Relaxed crystal structures

VIr2 (I41/amd), relaxed in r2SCAN:
{"group": "I4_1/amd", "origin": 2, "cell": {"a": 3.786, "c": 23.149}, "sites": [["V", "8e", 0, 0.25, 0.2943], ["Ir", "8e", 0, 0.25, 0.125], ["Ir", "8e", 0, 0.25, 0.7913]]}

VIr2 (P4/mmm), relaxed in r2SCAN:
{"group": "P4/mmm", "cell": {"a": 3.819, "c": 11.333}, "sites": [["V", "1a", 0, 0, 0], ["V", "1c", 0.5, 0.5, 0], ["V", "2g", 0, 0, 0.3308], ["Ir", "4i", 0, 0.5, 0.1648], ["Ir", "2h", 0.5, 0.5, 0.3324], ["Ir", "2e", 0, 0.5, 0.5]]}

NbIr2 (I41/amd), relaxed in r2SCAN:
{"group": "I4_1/amd", "origin": 2, "cell": {"a": 3.897, "c": 24.079}, "sites": [["Nb", "8e", 0, 0.25, 0.2967], ["Ir", "8e", 0, 0.25, 0.1254], ["Ir", "8e", 0, 0.25, 0.7922]]}

MoIr2 (Cmcm), relaxed in r2SCAN:
{"group": "Cmcm", "cell": {"a": 8.293, "b": 4.838, "c": 4.349}, "sites": [["Mo", "4c", 0, 0.3297, 0.25], ["Ir", "8g", 0.3305, 0.3376, 0.25]]}

VIr2 (P-3m1), relaxed in r2SCAN:
{"group": "P-3m1", "cell": {"a": 2.72, "c": 13.088}, "sites": [["V", "2d", "1/3", "2/3", 0.0813], ["Ir", "2c", 0, 0, 0.2385], ["Ir", "2d", "1/3", "2/3", 0.5831]]}

RuIr2 (Immm), relaxed in r2SCAN:
{"group": "Immm", "cell": {"a": 2.701, "b": 3.823, "c": 8.114}, "sites": [["Ru", "2a", 0, 0, 0], ["Ir", "4i", 0, 0, 0.3348]]}
